Relaxed structures: Cmcm BaPd(111) on R-3m Sb(0001)

3 cells of BaPd(111) on 7 of Sb(0001), with [11-2] along [10-10]; the film is strained by +1.3% and −4.0% in the plane and +1.4% along its normal. The learned potential PET-MAD placed the film on the substrate, for up to three pairs of terminations. DFT then relaxed up to 6 Å on each side of the interface, with the rest of the substrate held and the rest of the film rigid, and the same atoms of each slab alone.

The interface (24 Ba, 24 Pd and 56 Sb atoms), relaxed in r2SCAN+rVV10:
104
Lattice="0 7.4992 0 -15.1538 -3.7496 0 0 0 38.4" pbc="T T F"
Sb -12.988 0.005 6.613
Sb -8.659 0.005 6.613
Sb -4.329 0.005 6.613
Sb 0.001 0.005 6.613
Sb -10.823 3.755 6.613
Sb -6.494 3.755 6.613
Sb -2.164 3.755 6.613
Sb -12.986 -2.495 8.114
Sb -15.151 1.255 8.114
Sb -10.821 1.255 8.114
Sb -6.492 1.255 8.114
Sb -2.162 1.255 8.114
Sb -8.657 5.004 8.114
Sb -4.327 5.004 8.114
Sb -15.149 -1.246 10.434
Sb -10.819 -1.246 10.434
Sb -6.49 -1.246 10.434
Sb -12.984 2.503 10.434
Sb -8.654 2.503 10.434
Sb -4.325 2.503 10.434
Sb -2.16 6.253 10.434
Sb -12.989 0 11.924
Sb -8.659 0 11.924
Sb -4.33 0 11.924
Sb 0 0 11.924
Sb -10.824 3.75 11.924
Sb -6.495 3.75 11.924
Sb -2.165 3.75 11.924
Sb -12.989 -2.5 14.186
Sb -10.824 1.25 14.186
Sb -6.495 1.25 14.186
Sb -2.165 1.25 14.186
Sb -8.659 4.999 14.186
Sb -4.33 4.999 14.186
Sb 0 4.999 14.186
Sb -6.505 -1.252 15.7
Sb -10.82 -1.238 15.651
Sb -4.335 2.505 15.685
Sb -0.012 2.504 15.651
Sb -8.659 2.451 15.75
Sb -12.991 2.552 15.78
Sb -2.163 6.207 15.759
Sb -13.009 -0.003 17.743
Sb -0.081 -0.003 17.906
Sb -4.286 0.057 17.937
Sb -2.123 3.578 17.926
Sb -10.671 3.86 17.861
Sb -8.803 -0.177 17.962
Sb -6.493 3.705 18.04
Sb -15.138 1.19 19.249
Sb -10.936 1.346 19.19
Sb -12.924 -2.48 19.311
Sb -4.119 5.074 19.32
Sb -6.698 1.152 19.38
Sb -2.368 0.953 19.975
Sb -8.432 4.525 20.071
Pd -2.777 5.996 21.439
Pd -7.938 2.186 21.512
Pd -12.921 -1.315 21.639
Ba -9.856 -0.325 21.877
Ba -4.946 3.158 21.886
Ba -14.844 3.446 21.879
Ba -5.678 -0.542 22.319
Ba -10.946 3.415 22.279
Ba -0.779 3.482 22.334
Pd -2.675 0.956 22.663
Pd -7.803 4.675 22.712
Pd -12.867 1.005 22.948
Pd -10.786 1.048 24.742
Pd -0.77 1.084 24.669
Pd -5.798 4.762 24.668
Ba -7.858 2.301 24.907
Ba -2.785 6.089 24.917
Ba -12.893 -1.412 24.97
Ba -8.725 -1.449 25.636
Ba -3.691 2.314 25.641
Pd -5.715 -0.149 25.714
Ba -13.808 2.321 25.662
Pd -10.787 3.623 25.728
Pd -0.69 3.632 25.746
Pd -13.804 -0.062 27.797
Pd -3.701 -0.062 27.797
Pd -8.752 3.688 27.797
Ba -10.781 1.217 28.03
Ba -0.679 1.217 28.03
Ba -5.73 4.966 28.03
Ba -11.697 -2.557 28.636
Ba -6.646 1.192 28.636
Ba -1.594 4.942 28.636
Pd -8.701 -1.262 28.962
Pd -13.752 2.488 28.962
Pd -3.65 2.488 28.962
Pd -6.601 -1.202 30.865
Pd -11.652 2.548 30.865
Pd -1.55 2.548 30.865
Ba -13.677 0.123 31.12
Ba -3.574 0.123 31.12
Ba -8.625 3.872 31.12
Pd -11.603 -2.275 31.662
Pd -6.552 1.474 31.662
Pd -1.5 5.224 31.662
Ba -9.56 0.116 31.854
Ba -14.611 3.866 31.854
Ba -4.509 3.866 31.854

The strained slab of Cmcm BaPd(111) alone (24 Ba and 24 Pd atoms), relaxed in r2SCAN+rVV10:
48
Lattice="0 7.4992 0 -15.1538 -3.7496 0 0 0 24" pbc="T T F"
Ba -10.012 -0.349 6.921
Ba -15.064 3.402 6.92
Ba -4.96 3.399 6.92
Pd -13.003 -1.669 7.131
Pd -7.949 2.08 7.129
Pd -2.902 5.828 7.131
Ba -5.875 -0.361 7.684
Ba -10.926 3.39 7.686
Ba -0.824 3.392 7.688
Pd -12.976 0.97 7.94
Pd -2.872 0.968 7.94
Pd -7.925 4.719 7.94
Pd -10.857 0.997 9.845
Pd -0.755 0.998 9.845
Pd -5.807 4.747 9.844
Ba -12.917 -1.423 10.156
Ba -7.866 2.325 10.155
Ba -2.815 6.077 10.157
Ba -8.769 -1.438 10.765
Ba -13.821 2.313 10.765
Ba -3.719 2.313 10.765
Pd -5.76 -0.166 10.975
Pd -10.812 3.583 10.975
Pd -0.709 3.584 10.975
Pd -13.853 -0.039 13.001
Pd -3.751 -0.039 13.001
Pd -8.802 3.711 13.001
Ba -10.831 1.24 13.234
Ba -0.728 1.24 13.234
Ba -5.779 4.989 13.234
Ba -11.746 -2.534 13.84
Ba -6.695 1.215 13.84
Ba -1.644 4.965 13.84
Pd -8.75 -1.239 14.166
Pd -13.802 2.511 14.166
Pd -3.699 2.511 14.166
Pd -6.65 -1.179 16.069
Pd -11.701 2.571 16.069
Pd -1.599 2.571 16.069
Ba -13.726 0.146 16.324
Ba -3.623 0.146 16.324
Ba -8.674 3.895 16.324
Pd -11.652 -2.252 16.866
Pd -6.601 1.497 16.866
Pd -1.55 5.247 16.866
Ba -14.661 -3.61 17.058
Ba -9.609 0.139 17.058
Ba -4.558 3.889 17.058
